Relaxed point defects in Y2Ti3O9 (Pnma)

Each is one defect in a periodic cell, named by the atoms that it adds and removes. Nearby atoms may have rearranged, and its site needn't be the most stable one. Unless it was free, the lattice is the bulk crystal's, which may come from another functional.

O in place of one Ti atom (O73Ti23Y16, charge -2), loosely relaxed in r2SCAN:
112
Lattice="0 7.6131 -5.2654 0 7.6131 5.2654 16.3777 0 0" pbc="T T T"
O 7.207 7.844 -4.353
O 1.562 8.127 -4.19
O 12.428 7.874 -4.09
O 4.245 7.848 -3.846
O 9.776 8.142 -3.767
O 15.377 7.889 -3.563
O 8.397 5.708 -3.179
O 13.843 5.723 -3.187
O 2.766 5.654 -2.976
Ti 8.248 3.878 -2.671
Ti 8.152 7.648 -2.687
Ti 13.673 7.675 -2.66
Y 11.258 9.52 -2.745
Ti 2.72 3.863 -2.569
Y 16.083 5.698 -2.557
Ti 2.697 7.564 -2.624
Y 0.384 9.605 -2.637
Ti 13.686 11.365 -2.626
Y 5.108 5.718 -2.547
O 13.537 9.515 -2.271
O 8.03 9.514 -2.219
O 2.576 9.355 -2.115
O 3.286 12.002 -2.13
O 0.981 4.02 -1.652
O 6.682 4.36 -1.662
O 6.639 7.137 -1.617
O 1.012 7.311 -1.636
O 0.828 11.579 -1.568
O 6.494 11.893 -1.582
O 12.112 4.093 -1.469
O 12.145 7.323 -1.451
O 12.084 11.702 -1.483
O 3.978 4.067 -1.195
O 3.976 7.268 -1.21
O 14.739 4.325 -1.109
O 14.797 7.107 -1.076
O 14.71 11.902 -1.057
O 9.221 4.045 -1.025
O 9.218 7.387 -1.034
O 9.16 11.64 -1.009
O 3.549 11.938 -0.708
O 10.728 1.905 -0.584
O 10.726 9.516 -0.576
O 16.106 1.864 -0.499
O 5.441 1.839 -0.448
O 5.28 9.544 -0.404
O 16.282 9.455 -0.399
Ti 5.574 3.685 -0.078
Y 7.951 5.745 -0.094
Y 13.318 5.713 -0.08
Y 7.907 13.334 -0.128
Y 13.295 13.323 -0.071
Ti 16.349 0.071 0.017
Y 8.492 1.894 0.01
Ti 0.018 3.802 0.031
Ti 10.952 3.841 -0.045
Ti 10.907 7.537 -0.045
Ti 0.008 7.615 0.003
Ti 5.409 7.672 -0.011
Y 8.481 9.507 0.002
Y 2.976 9.59 0.016
Ti 0.027 11.461 0.018
Ti 10.927 11.459 -0.044
Ti 10.898 15.155 -0.037
Ti 5.502 11.363 0.056
O 10.942 5.704 0.332
O 10.938 13.32 0.33
Y 3.138 2.1 0.398
O 5.718 5.739 0.399
O 0.09 5.687 0.483
O 0.095 13.308 0.502
O 5.712 13.316 0.579
O 7.262 3.585 0.882
O 7.162 7.883 0.925
O 7.174 11.154 0.93
O 1.438 3.271 0.998
O 12.414 3.543 1.17
O 12.423 7.852 1.179
O 1.611 8.075 1.152
O 1.547 10.86 1.179
O 12.399 11.163 1.165
O 4.547 3.553 1.358
O 9.76 3.293 1.531
O 4.237 7.799 1.451
O 9.748 8.106 1.497
O 9.755 10.874 1.501
O 4.242 11.13 1.466
O 15.32 3.535 1.676
O 15.364 7.843 1.678
O 15.321 11.141 1.702
O 8.293 5.689 2.143
O 13.856 5.701 2.087
O 2.676 5.613 2.547
Y 5.068 5.628 2.5
Y 11.251 9.486 2.504
Ti 8.206 3.831 2.575
Ti 13.676 7.634 2.617
Ti 8.123 7.67 2.61
Y 0.267 9.5 2.59
Ti 13.68 11.344 2.624
Y 16.178 5.667 2.713
Ti 2.734 7.662 2.788
O 13.542 9.498 2.973
O 8.043 9.506 3.065
O 2.558 9.467 3.352
O 0.991 7.385 3.636
O 6.61 7.056 3.655
O 12.137 7.323 3.814
O 4.017 7.216 4.052
O 14.79 7.07 4.183
O 9.206 7.379 4.238
Ti 5.441 7.625 5.23

O in place of one Ti atom (O73Ti23Y16, charge -4), loosely relaxed in r2SCAN:
112
Lattice="0 7.6131 -5.2654 0 7.6131 5.2654 16.3777 0 0" pbc="T T T"
O 7.228 7.853 -4.294
O 1.544 8.114 -4.229
O 12.417 7.903 -4.101
O 4.249 7.853 -3.824
O 9.783 8.135 -3.737
O 15.35 7.906 -3.598
O 13.807 5.734 -3.224
O 8.442 5.701 -3.11
O 2.795 5.663 -2.96
Ti 8.229 3.873 -2.671
Ti 8.145 7.657 -2.652
Ti 13.663 7.69 -2.67
Y 11.248 9.535 -2.728
Y 0.418 9.616 -2.703
Ti 2.734 3.819 -2.63
Y 16.059 5.719 -2.625
Ti 2.74 7.574 -2.639
Y 5.1 5.735 -2.456
O 13.534 9.526 -2.28
O 8.062 9.503 -2.169
O 2.505 9.314 -2.082
O 0.931 4.07 -1.727
O 0.965 7.302 -1.67
O 6.669 4.338 -1.605
O 6.652 7.105 -1.559
O 0.878 11.616 -1.637
O 6.572 11.908 -1.567
O 12.09 4.075 -1.476
O 12.117 7.346 -1.46
O 12.081 11.691 -1.482
O 3.889 11.268 -1.256
O 3.993 4.024 -1.227
O 3.971 7.31 -1.171
O 14.722 4.338 -1.148
O 14.756 7.103 -1.114
O 14.72 11.926 -1.118
O 9.201 4.036 -0.979
O 9.204 7.366 -0.977
O 9.176 11.645 -0.972
O 10.708 1.896 -0.576
O 10.694 9.515 -0.563
O 3.994 12.575 -0.623
O 16.064 1.883 -0.537
O 16.193 9.485 -0.495
O 5.572 1.826 -0.415
O 5.514 9.478 -0.299
Ti 5.544 3.649 -0.073
Y 13.296 5.712 -0.119
Ti 16.375 7.655 -0.067
Ti 0.06 11.466 -0.056
Y 13.298 13.314 -0.114
Ti 16.332 0.097 -0.036
Y 8.463 1.898 0.041
Ti 0.054 3.834 -0.031
Ti 10.915 3.845 -0.035
Y 7.908 5.716 -0.045
Ti 10.873 7.547 -0.03
Y 3.058 9.494 0.015
Ti 5.437 11.439 0.033
Ti 10.918 11.452 -0.047
Y 7.929 13.327 -0.048
Ti 10.906 15.169 -0.023
Ti 5.445 7.677 0.079
Y 8.415 9.512 0.059
Y 3.106 1.953 0.162
O 10.967 5.702 0.342
O 10.953 13.319 0.338
O 0.066 5.703 0.445
O 0.084 13.32 0.443
O 5.663 5.68 0.482
O 5.824 13.36 0.73
O 1.469 3.234 0.891
O 7.227 3.583 0.947
O 7.202 7.796 0.976
O 7.197 11.197 0.973
O 1.526 8.155 1.068
O 1.564 10.897 1.055
O 12.412 3.537 1.161
O 12.414 7.874 1.172
O 12.395 11.144 1.157
O 4.401 3.423 1.303
O 4.202 7.936 1.431
O 9.76 3.283 1.54
O 9.756 8.113 1.526
O 9.761 10.874 1.534
O 4.225 11.057 1.452
O 15.332 3.546 1.638
O 15.332 7.863 1.639
O 15.301 11.166 1.638
O 13.847 5.707 2.046
O 8.385 5.68 2.173
O 2.62 5.844 2.267
Y 4.702 5.216 2.498
Y 0.255 9.538 2.545
Y 11.249 9.487 2.525
Ti 13.706 3.754 2.592
Ti 8.174 3.859 2.63
Ti 2.684 7.546 2.635
Ti 13.678 7.641 2.58
Ti 13.677 11.349 2.6
Y 16.212 5.697 2.661
Ti 8.109 7.625 2.666
O 13.547 9.506 2.966
O 8.04 9.48 3.083
O 2.44 9.585 3.247
O 0.938 7.436 3.597
O 6.599 7.024 3.707
O 12.12 7.328 3.806
O 14.763 7.075 4.15
O 3.895 7.508 4.127
O 9.197 7.369 4.281
Ti 5.426 7.567 5.187

O in place of one Ti atom (O73Ti23Y16, charge -6), loosely relaxed in r2SCAN:
112
Lattice="0 7.6131 -5.2654 0 7.6131 5.2654 16.3777 0 0" pbc="T T T"
O 7.262 7.914 -4.329
O 1.493 8.011 -4.198
O 12.433 7.877 -4.117
O 4.223 7.793 -3.787
O 9.811 8.149 -3.765
O 15.304 7.85 -3.596
O 8.488 5.735 -3.152
O 13.796 5.688 -3.204
O 2.757 5.556 -2.925
Ti 8.329 3.925 -2.678
Ti 8.118 7.69 -2.692
Y 0.22 9.501 -2.677
Y 11.278 9.508 -2.747
O 3.223 11.342 -2.657
Y 16.02 5.647 -2.576
Ti 2.61 7.369 -2.643
Ti 13.661 7.666 -2.633
Y 5.108 5.724 -2.484
Ti 2.836 3.666 -2.447
O 13.541 9.51 -2.274
O 2.374 9.146 -2.166
O 8.067 9.544 -2.205
O 6.73 4.358 -1.659
O 0.941 4.013 -1.64
O 0.918 7.204 -1.649
O 6.645 7.169 -1.623
O 12.114 4.113 -1.466
O 12.095 7.318 -1.482
O 0.871 11.492 -1.51
O 12.099 11.717 -1.485
O 6.676 11.917 -1.543
O 3.956 7.2 -1.206
O 14.7 4.313 -1.117
O 14.724 7.081 -1.122
O 9.296 4.101 -1.033
O 9.225 7.392 -1.011
O 9.242 11.666 -1.014
O 14.691 11.893 -1.049
O 3.903 4.029 -0.922
Y 2.826 10.595 -0.693
O 10.761 1.907 -0.593
O 10.745 9.517 -0.586
O 4.212 12.224 -0.615
O 5.474 1.794 -0.473
O 15.989 1.86 -0.516
O 16.102 9.442 -0.472
O 5.139 9.609 -0.32
Ti 5.648 3.627 -0.137
Y 13.315 5.722 -0.078
Y 7.885 5.796 -0.076
Ti 10.925 11.467 -0.067
Y 13.297 13.337 -0.082
Y 7.961 13.368 -0.098
Ti 16.36 0.073 -0.03
Y 8.546 1.896 0.014
Ti 16.348 3.777 -0.023
Ti 10.922 3.857 0.007
Ti 10.894 7.535 -0.038
Ti 0.076 7.652 0.024
Ti 5.266 7.688 0.037
Y 8.514 9.514 0.015
Ti 10.917 15.163 -0.041
Ti 16.267 11.426 0.063
Ti 5.541 11.38 0.209
O 5.673 5.717 0.395
O 10.989 5.706 0.374
O 10.966 13.316 0.352
O 0.005 5.684 0.458
O 0.009 13.287 0.47
O 5.904 13.407 0.747
O 7.466 3.667 0.799
O 7.151 7.918 0.928
O 1.293 3.163 0.989
O 7.324 11.182 0.954
Y 3.266 2.315 1.063
O 1.509 8.199 1.057
O 1.5 10.964 1.12
O 12.417 11.12 1.15
O 12.464 3.532 1.152
O 12.432 7.853 1.158
O 5.192 3.342 1.519
O 9.853 3.286 1.526
O 4.307 7.694 1.546
O 9.756 8.118 1.478
O 9.827 10.871 1.518
O 15.299 3.54 1.699
O 15.348 7.86 1.671
O 15.282 11.11 1.712
O 4.42 11.211 1.773
O 8.368 5.74 2.138
O 13.844 5.697 2.078
O 2.316 5.964 2.226
Y 11.248 9.424 2.502
Ti 13.69 3.789 2.611
Ti 8.13 3.905 2.595
Y 4.63 5.281 2.563
Ti 2.724 7.623 2.607
Ti 13.725 7.616 2.612
Ti 8.037 7.672 2.622
Y 0.29 9.536 2.59
Ti 13.588 11.337 2.639
Y 0.04 5.63 2.666
O 13.503 9.484 2.989
O 8.089 9.523 3.085
O 2.484 9.518 3.249
O 0.917 7.479 3.631
O 6.641 7.07 3.701
O 12.117 7.305 3.789
O 3.953 7.197 4.056
O 14.749 7.057 4.159
O 9.238 7.391 4.238
Ti 5.322 7.569 5.18

O in place of one Ti atom (O73Ti23Y16, charge -1, atomic moments summing to 0.9 μB), loosely relaxed in r2SCAN:
112
Lattice="0 7.6131 -5.2654 0 7.6131 5.2654 16.3777 0 0" pbc="T T T"
O 7.19 7.83 -4.336
O 1.569 8.122 -4.186
O 12.429 7.872 -4.086
O 4.248 7.826 -3.836
O 9.773 8.128 -3.757
O 15.379 7.881 -3.581
O 8.376 5.696 -3.17
O 13.843 5.72 -3.184
O 2.77 5.656 -2.987
Ti 8.157 7.642 -2.666
Ti 13.682 7.671 -2.664
Y 11.257 9.499 -2.723
Ti 2.723 3.871 -2.586
Ti 8.276 3.877 -2.618
Y 5.123 5.729 -2.554
Y 16.087 5.7 -2.551
Ti 2.685 7.552 -2.599
Y 0.355 9.598 -2.637
Ti 13.672 11.354 -2.617
O 13.544 9.508 -2.264
O 8.041 9.503 -2.216
O 2.578 9.376 -2.136
O 0.991 4.014 -1.668
O 6.681 4.358 -1.624
O 6.639 7.133 -1.597
O 1.016 7.318 -1.632
O 0.761 11.601 -1.59
O 12.118 4.088 -1.462
O 12.145 7.319 -1.451
O 12.069 11.692 -1.485
O 6.55 11.877 -1.537
O 3.997 4.074 -1.215
O 3.966 7.269 -1.199
O 3.667 12.063 -1.197
O 14.746 4.316 -1.117
O 14.797 7.11 -1.083
O 14.687 11.898 -1.051
O 9.225 4.053 -0.999
O 9.22 7.38 -1.023
O 9.165 11.629 -0.987
O 10.723 1.906 -0.57
O 10.735 9.507 -0.555
O 16.139 1.843 -0.517
O 5.4 1.856 -0.394
O 5.286 9.536 -0.431
O 16.268 9.455 -0.401
Y 7.951 5.749 -0.067
Y 13.333 5.709 -0.082
Y 7.929 13.344 -0.119
Y 13.293 13.331 -0.069
Ti 5.442 0.029 -0.018
Ti 0.002 0.056 0.011
Y 8.487 1.893 0.046
Ti 5.551 3.721 -0.035
Ti 0.009 3.8 0.023
Ti 10.971 3.83 -0.024
Ti 10.928 7.524 -0.038
Ti 16.374 7.62 0.012
Ti 5.42 7.666 -0.005
Y 2.983 9.526 0.022
Y 8.507 9.489 0.002
Ti 0.002 11.461 0.027
Ti 10.929 11.457 -0.039
Ti 10.9 15.157 -0.023
Ti 5.6 11.309 0.1
O 10.96 5.697 0.346
O 10.938 13.321 0.332
O 5.721 5.752 0.436
Y 3.153 2.122 0.497
O 0.076 5.683 0.467
O 0.093 13.301 0.507
O 5.691 13.277 0.547
O 7.254 3.588 0.904
O 7.16 7.896 0.946
O 1.421 3.274 1.009
O 7.174 11.095 0.974
O 1.557 10.865 1.143
O 12.411 3.519 1.179
O 12.42 7.863 1.184
O 1.603 8.093 1.153
O 12.397 11.165 1.171
O 4.559 3.612 1.447
O 4.222 7.839 1.443
O 4.197 11.134 1.369
O 9.767 3.289 1.548
O 9.747 8.102 1.512
O 9.751 10.876 1.522
O 15.294 3.535 1.656
O 15.359 7.834 1.676
O 15.319 11.139 1.696
O 13.828 5.701 2.09
O 8.283 5.689 2.17
O 2.825 5.585 2.263
Y 11.249 9.49 2.518
Ti 8.228 3.828 2.588
Y 5.194 5.659 2.579
Ti 13.656 7.642 2.631
Ti 8.149 7.689 2.62
Y 0.255 9.503 2.572
Ti 13.67 11.349 2.622
Y 16.093 5.68 2.694
Ti 2.754 7.731 2.801
O 2.835 4.418 3.004
O 13.547 9.501 2.976
O 8.05 9.511 3.099
O 2.561 9.482 3.363
O 1.046 7.305 3.625
O 6.628 7.082 3.684
O 12.136 7.33 3.817
O 4.023 7.195 4.028
O 14.8 7.071 4.175
O 9.21 7.384 4.252

O in place of one Ti atom (O73Ti23Y16, charge -3, atomic moments summing to 0.9 μB), loosely relaxed in r2SCAN:
112
Lattice="0 7.6131 -5.2654 0 7.6131 5.2654 16.3777 0 0" pbc="T T T"
O 7.194 7.794 -4.319
O 1.568 8.126 -4.227
O 12.415 7.894 -4.105
O 4.267 7.819 -3.831
O 9.77 8.118 -3.745
O 15.368 7.911 -3.595
O 8.384 5.674 -3.166
O 13.823 5.735 -3.225
O 2.784 5.661 -2.961
Ti 2.74 7.556 -2.652
Ti 8.14 7.609 -2.66
Ti 13.676 7.685 -2.683
Y 11.253 9.507 -2.729
Y 0.437 9.619 -2.695
Ti 2.729 3.82 -2.605
Ti 8.277 3.853 -2.605
Y 5.116 5.702 -2.572
Y 16.074 5.72 -2.615
Ti 13.719 11.365 -2.649
O 13.534 9.522 -2.283
O 8.047 9.481 -2.2
O 2.567 9.323 -2.099
O 0.947 4.074 -1.715
O 0.985 7.327 -1.673
O 6.672 4.352 -1.597
O 6.643 7.076 -1.572
O 0.894 11.619 -1.624
O 12.101 4.064 -1.477
O 12.127 7.332 -1.466
O 12.092 11.69 -1.483
O 6.561 11.858 -1.537
O 4.001 4.053 -1.205
O 3.991 7.252 -1.19
O 14.728 4.335 -1.149
O 14.768 7.112 -1.12
O 3.82 11.475 -1.121
O 14.731 11.925 -1.102
O 9.211 4.056 -0.976
O 9.214 7.349 -1.002
O 9.171 11.617 -0.963
O 3.374 12.689 -0.677
O 10.695 1.898 -0.572
O 10.724 9.503 -0.563
O 16.08 1.893 -0.529
O 16.212 9.498 -0.489
O 5.543 1.864 -0.377
O 5.403 9.489 -0.404
Y 13.323 5.712 -0.106
Ti 16.37 7.655 -0.062
Y 7.902 13.317 -0.111
Y 13.3 13.325 -0.111
Ti 16.344 0.085 -0.029
Ti 5.532 3.701 -0.027
Ti 0.046 3.817 -0.025
Ti 10.962 3.817 -0.031
Y 7.917 5.726 -0.027
Ti 10.91 7.518 -0.034
Y 3.027 9.519 0.014
Y 8.504 9.472 0.023
Ti 10.938 11.446 -0.041
Ti 0.057 11.47 -0.05
Ti 10.892 15.154 -0.029
Y 8.448 1.882 0.064
Ti 5.402 7.598 0.057
Ti 5.606 11.239 0.114
Y 3.127 1.989 0.206
O 10.975 5.688 0.342
O 10.957 13.314 0.328
O 0.063 5.714 0.434
O 0.091 13.337 0.45
O 5.674 13.275 0.527
O 5.668 5.72 0.562
O 1.476 3.255 0.905
O 7.242 3.6 0.945
O 7.184 7.849 0.951
O 7.213 11.104 0.987
O 1.531 8.168 1.07
O 1.572 10.905 1.078
O 12.421 3.525 1.162
O 12.423 7.858 1.168
O 12.404 11.147 1.156
O 4.425 3.508 1.383
O 4.199 7.976 1.399
O 9.751 8.096 1.517
O 9.771 10.867 1.546
O 4.267 11.114 1.451
O 9.759 3.277 1.551
O 15.344 3.55 1.648
O 15.343 7.864 1.635
O 15.318 11.173 1.645
O 13.854 5.704 2.059
O 8.363 5.684 2.199
O 2.647 5.869 2.244
Y 11.26 9.466 2.527
Ti 8.201 3.826 2.617
Y 4.771 5.33 2.62
Ti 2.677 7.576 2.625
Ti 8.104 7.638 2.64
Ti 13.693 7.63 2.589
Y 0.258 9.542 2.555
Ti 13.688 11.345 2.595
Y 16.236 5.693 2.652
O 13.562 9.503 2.955
O 8.045 9.493 3.108
O 2.46 9.599 3.271
O 0.945 7.44 3.597
O 6.571 7.026 3.656
O 12.117 7.345 3.799
O 3.927 7.507 4.073
O 14.771 7.087 4.155
O 9.18 7.368 4.277
Ti 5.424 7.604 5.167

O in place of one Ti atom (O73Ti23Y16, charge -5, atomic moments summing to 0.9 μB), loosely relaxed in r2SCAN:
112
Lattice="0 7.6131 -5.2654 0 7.6131 5.2654 16.3777 0 0" pbc="T T T"
O 7.248 7.891 -4.322
O 1.504 8.028 -4.226
O 12.426 7.878 -4.108
O 4.218 7.786 -3.811
O 9.797 8.136 -3.756
O 15.313 7.853 -3.595
O 13.806 5.694 -3.205
O 8.445 5.715 -3.118
O 2.759 5.574 -2.902
Ti 8.303 3.893 -2.659
Ti 8.114 7.685 -2.674
Y 0.242 9.509 -2.688
Y 11.271 9.496 -2.739
Y 16.039 5.675 -2.577
Ti 2.645 7.401 -2.632
Ti 13.664 7.669 -2.63
Ti 2.817 3.678 -2.472
Y 5.111 5.695 -2.467
O 2.448 9.222 -2.268
O 13.544 9.513 -2.272
O 8.067 9.531 -2.187
O 0.938 4.024 -1.652
O 0.943 7.267 -1.657
O 6.702 4.315 -1.622
O 6.633 7.154 -1.599
O 12.114 4.1 -1.464
O 12.102 7.32 -1.473
O 0.939 11.501 -1.52
O 12.116 11.72 -1.467
O 6.687 11.922 -1.54
O 3.963 7.216 -1.205
O 14.703 4.329 -1.119
O 14.74 7.091 -1.119
O 14.732 11.901 -1.059
O 9.267 4.079 -1.007
O 9.22 7.385 -1.001
O 9.246 11.66 -1.001
O 3.915 4.007 -0.929
Y 2.828 10.581 -0.711
O 4.206 12.166 -0.744
O 10.749 1.903 -0.584
O 10.747 9.515 -0.573
O 15.976 1.871 -0.519
O 16.145 9.459 -0.468
O 5.457 1.805 -0.441
O 5.124 9.603 -0.311
Y 13.311 5.734 -0.078
Y 7.882 5.775 -0.076
Ti 10.934 11.463 -0.051
Y 13.298 13.335 -0.086
Y 7.967 13.357 -0.072
Ti 16.346 0.091 -0.035
Y 8.532 1.889 0.026
Ti 5.634 3.639 -0.048
Ti 16.331 3.797 -0.026
Ti 10.921 3.85 0.007
Ti 10.892 7.532 -0.031
Ti 0.084 7.662 0.031
Ti 5.277 7.718 0.04
Y 8.516 9.508 0.032
Ti 10.916 15.16 -0.034
Ti 16.282 11.441 0.054
Ti 5.538 11.394 0.192
O 5.67 5.678 0.43
O 10.984 5.701 0.366
O 10.961 13.315 0.357
O 0.028 5.694 0.46
O 0.049 13.287 0.469
O 5.873 13.375 0.732
Y 3.181 2.212 0.758
O 7.409 3.632 0.85
O 7.143 7.905 0.933
O 1.274 3.161 0.979
O 7.303 11.166 0.957
O 1.526 8.193 1.083
O 1.551 10.935 1.12
O 12.453 3.53 1.162
O 12.431 7.848 1.166
O 12.421 11.124 1.157
O 9.841 3.277 1.531
O 4.307 7.667 1.549
O 9.755 8.115 1.489
O 9.818 10.873 1.533
O 5.054 3.265 1.604
O 15.299 3.548 1.696
O 15.35 7.866 1.665
O 15.305 11.13 1.699
O 4.397 11.228 1.73
O 8.375 5.729 2.13
O 13.851 5.699 2.077
O 3.233 3.849 2.287
O 2.318 5.952 2.332
Y 11.255 9.431 2.513
Ti 13.684 3.782 2.607
Ti 8.154 3.898 2.619
Y 4.732 5.42 2.552
Ti 2.704 7.624 2.635
Ti 13.721 7.62 2.61
Ti 8.049 7.654 2.628
Y 0.285 9.543 2.598
Ti 13.598 11.345 2.641
Y 0.003 5.639 2.686
O 13.521 9.49 2.982
O 8.078 9.506 3.089
O 2.489 9.531 3.353
O 0.899 7.501 3.622
O 6.626 7.039 3.69
O 12.12 7.314 3.796
O 3.966 7.216 4.068
O 14.755 7.049 4.159
O 9.226 7.384 4.246
Ti 5.348 7.571 5.196

Y in place of one O atom (O71Ti24Y17, charge +3), loosely relaxed in r2SCAN:
112
Lattice="0 7.6131 -5.2654 0 7.6131 5.2654 16.3777 0 0" pbc="T T T"
O 7.125 7.873 -4.251
O 12.443 7.873 -4.1
O 3.935 7.958 -3.942
O 9.752 8.136 -3.723
O 15.459 7.883 -3.585
O 13.887 5.735 -3.171
O 8.297 5.717 -3.072
O 2.763 5.76 -3.098
Y 11.257 9.521 -2.719
Ti 8.237 3.818 -2.631
Ti 2.73 3.864 -2.565
Y 16.122 5.73 -2.554
Ti 8.194 7.637 -2.636
Ti 13.632 7.682 -2.645
Y 0.189 9.572 -2.585
Ti 8.207 11.415 -2.606
Y 5.182 5.654 -2.491
Ti 2.801 7.623 -2.461
O 13.651 9.534 -2.323
O 8.045 9.544 -2.162
O 2.495 9.523 -2.036
O 1.016 7.434 -1.689
O 1.039 4.032 -1.637
O 1.077 11.792 -1.552
O 12.148 4.07 -1.456
O 6.626 4.291 -1.511
O 6.613 7.117 -1.518
O 12.148 7.384 -1.472
O 12.141 11.685 -1.461
O 6.585 11.945 -1.505
O 3.922 4.085 -1.153
O 3.975 7.312 -1.151
O 14.818 4.314 -1.051
O 14.816 7.116 -1.068
O 3.87 11.764 -1.104
O 14.811 11.972 -1.065
O 9.193 4.036 -0.963
O 9.193 7.411 -0.972
O 9.175 11.674 -0.95
O 10.708 1.911 -0.54
O 16.309 1.871 -0.475
O 10.717 9.541 -0.545
O 5.404 1.913 -0.358
O 16.222 9.557 -0.381
O 5.367 9.531 -0.346
Y 13.261 5.727 -0.102
Y 2.456 13.27 -0.12
Ti 5.48 0.067 -0.008
Y 3.126 2.003 -0.029
Ti 5.551 3.754 0.022
Ti 16.33 3.834 -0.003
Ti 10.887 3.869 -0.011
Y 7.969 5.724 -0.035
Ti 10.882 7.582 -0.035
Ti 16.357 7.592 -0.008
Ti 5.565 7.689 0.034
Ti 5.521 11.367 0.042
Ti 16.247 11.401 0.006
Ti 10.886 11.475 -0.033
Y 13.229 13.314 -0.049
Y 7.899 13.351 -0.031
Y 8.448 1.909 0.052
Y 8.47 9.534 0.057
Y 3.096 9.569 0.143
O 10.938 5.719 0.31
O 10.945 13.342 0.313
O 0.205 5.704 0.425
O 5.675 5.721 0.52
O 0.271 13.396 0.525
O 5.576 13.36 0.585
O 7.17 3.575 1.002
O 7.181 7.883 0.983
O 1.643 11.074 1.021
O 7.165 11.204 0.993
O 1.571 3.161 1.144
O 12.438 7.868 1.149
O 1.564 8.142 1.106
O 12.429 3.551 1.173
O 12.439 11.214 1.169
O 4.257 3.548 1.487
O 4.257 7.861 1.469
O 9.772 10.923 1.548
O 4.248 11.213 1.478
O 9.761 3.324 1.558
O 9.77 8.122 1.552
O 15.407 3.62 1.677
O 15.422 7.814 1.705
O 15.405 11.235 1.692
O 13.856 5.714 2.059
O 8.269 5.736 2.197
O 2.751 5.689 2.3
Ti 2.746 3.794 2.549
Ti 2.74 7.561 2.536
Y 0.271 9.551 2.547
Ti 13.613 3.793 2.583
Y 16.11 5.712 2.641
Ti 13.613 7.666 2.557
Y 11.255 9.526 2.563
Ti 13.62 11.384 2.616
Y 5.164 5.701 2.676
Ti 8.222 7.633 2.653
O 13.617 9.531 2.922
O 2.547 9.523 3.083
O 8.065 9.524 3.089
O 6.572 7.136 3.751
O 1.134 7.26 3.794
O 12.13 7.381 3.794
O 3.88 7.219 4.114
O 14.763 7.071 4.177
O 9.171 7.398 4.312
Ti 10.901 7.585 5.237
Ti 16.14 7.658 5.208

Y in place of one O atom (O71Ti24Y17, charge +5), loosely relaxed in r2SCAN:
112
Lattice="0 7.6131 -5.2654 0 7.6131 5.2654 16.3777 0 0" pbc="T T T"
O 7.042 7.967 -4.182
O 12.389 7.872 -4.066
O 1.593 8.192 -4.055
O 4.26 8.045 -3.801
O 9.721 8.134 -3.694
O 15.349 7.789 -3.629
O 13.822 5.705 -3.161
O 8.236 5.742 -3.069
O 2.938 5.714 -2.966
Ti 2.672 7.448 -2.679
Y 0.025 9.516 -2.695
Y 11.278 9.516 -2.693
Ti 2.665 3.844 -2.585
Ti 8.25 3.781 -2.611
Y 5.238 5.598 -2.637
Y 16.075 5.714 -2.582
Ti 8.274 7.586 -2.641
Ti 13.623 7.64 -2.648
Y 5.613 9.519 -2.589
Ti 13.623 11.39 -2.648
O 13.698 9.516 -2.346
O 7.895 9.516 -2.14
O 1.064 7.469 -1.65
O 1.046 4.075 -1.628
O 6.437 7.213 -1.607
O 1.066 11.564 -1.647
O 6.438 11.818 -1.609
O 6.629 4.3 -1.493
O 12.136 4.059 -1.439
O 12.127 7.4 -1.439
O 12.128 11.633 -1.438
O 3.831 7.994 -1.281
O 3.832 11.04 -1.281
O 3.924 4.054 -1.174
O 14.815 4.304 -1.079
O 14.821 7.102 -1.099
O 14.819 11.929 -1.097
O 9.16 4.023 -0.944
O 9.113 7.389 -0.943
O 9.111 11.644 -0.942
O 10.694 1.904 -0.528
O 10.634 9.517 -0.545
O 5.397 1.903 -0.419
O 16.332 1.906 -0.431
O 16.26 9.517 -0.433
O 5.73 9.516 -0.303
Ti 5.441 3.739 -0.081
Y 13.303 5.726 -0.079
Y 13.303 13.308 -0.079
Y 2.986 1.904 0.037
Y 8.434 1.902 0.043
Ti 16.322 3.828 -0.003
Ti 10.933 3.853 -0.033
Y 7.906 5.704 -0.044
Ti 10.889 7.575 -0.016
Ti 16.368 7.604 0.021
Ti 16.363 11.415 0.016
Ti 10.889 11.457 -0.016
Y 7.907 13.331 -0.042
Ti 16.326 15.192 0
Ti 5.479 7.652 0.065
Y 8.354 9.515 0.079
Ti 5.48 11.38 0.065
O 10.937 5.719 0.304
Y 3.045 9.518 0.267
O 10.936 13.314 0.304
O 0.174 5.707 0.457
O 5.575 5.71 0.454
O 0.175 13.328 0.456
O 5.574 13.321 0.45
O 7.126 7.753 1.023
O 7.128 11.28 1.022
O 7.043 3.452 1.083
O 1.541 8.092 1.142
O 1.541 10.943 1.144
O 1.593 3.23 1.211
O 12.388 3.548 1.201
O 12.39 7.88 1.192
O 12.389 11.153 1.194
O 4.234 7.886 1.441
O 4.237 11.148 1.442
O 4.258 3.373 1.465
O 9.721 3.284 1.572
O 15.347 3.63 1.637
O 9.73 8.113 1.562
O 9.73 10.92 1.563
O 15.355 7.817 1.662
O 15.353 11.215 1.663
O 13.822 5.714 2.104
O 8.237 5.677 2.194
O 2.936 5.706 2.298
Ti 8.275 3.835 2.623
Ti 2.672 3.972 2.586
Y 5.239 5.818 2.631
Ti 13.637 7.666 2.593
Y 0.193 9.516 2.589
Y 11.255 9.517 2.565
Ti 13.636 11.364 2.593
Y 16.076 5.7 2.685
Ti 2.668 7.576 2.679
Ti 8.249 7.638 2.654
O 13.615 9.516 2.956
O 2.54 9.516 3.102
O 8.024 9.516 3.062
O 1.045 7.348 3.634
O 6.631 7.118 3.773
O 12.136 7.359 3.826
O 3.925 7.365 4.091
O 14.818 7.114 4.185
O 9.163 7.395 4.319
Ti 10.932 7.565 5.232
Ti 5.442 7.681 5.186
